Relaxed point defects in La2Au3Zn (Fmmm)

Each is one defect in a periodic cell, named by the atoms that it adds and removes. Nearby atoms may have rearranged, and its site needn't be the most stable one. Unless it was free, the lattice is the bulk crystal's, which may come from another functional.

One Zn vacancy (Au24La16Zn7), relaxed in r2SCAN:
47
Lattice="0 9.3336 0 -7.5842 -4.6668 -8.0809 -7.5842 4.6668 8.0809" pbc="T T T"
Au -7.584 -2.22 -6.655
Au -7.584 2.22 -6.655
Zn -7.584 0 -5.356
Au -7.584 4.667 -5.232
La -9.476 2.38 -4.012
La -5.693 2.38 -4.012
La -9.476 6.953 -4.012
La -5.693 6.953 -4.012
Au -7.584 0 -2.784
Au -11.444 4.667 -2.793
Au -3.724 4.667 -2.793
Zn -11.339 0 -2.7
Zn -3.829 0 -2.7
Au -11.385 2.223 -1.395
Au -3.784 2.223 -1.395
Au -7.584 2.503 -1.44
Au -7.584 6.83 -1.44
Au -11.385 7.11 -1.395
Au -3.784 7.11 -1.395
La -9.44 0 -0.012
La -5.728 0 -0.012
La -13.23 4.667 0.005
La -9.524 4.667 -0.044
La -5.644 4.667 -0.044
La -1.939 4.667 0.005
La -13.313 9.334 0.013
La -1.855 9.334 0.013
Au -11.371 2.231 1.397
Au -3.797 2.231 1.397
Au -7.584 2.445 1.369
Au -7.584 6.889 1.369
Au -11.371 7.102 1.397
Au -3.797 7.102 1.397
Zn -7.584 4.667 2.665
Zn -11.358 9.334 2.687
Zn -3.811 9.334 2.687
Au -11.408 4.667 2.792
Au -3.76 4.667 2.792
Au -7.584 9.334 2.778
La -9.481 2.346 4.03
La -5.688 2.346 4.03
La -9.481 6.987 4.03
La -5.688 6.987 4.03
Au -7.584 4.667 5.272
Zn -7.584 9.334 5.383
Au -7.584 7.101 6.7
Au -7.584 11.567 6.7
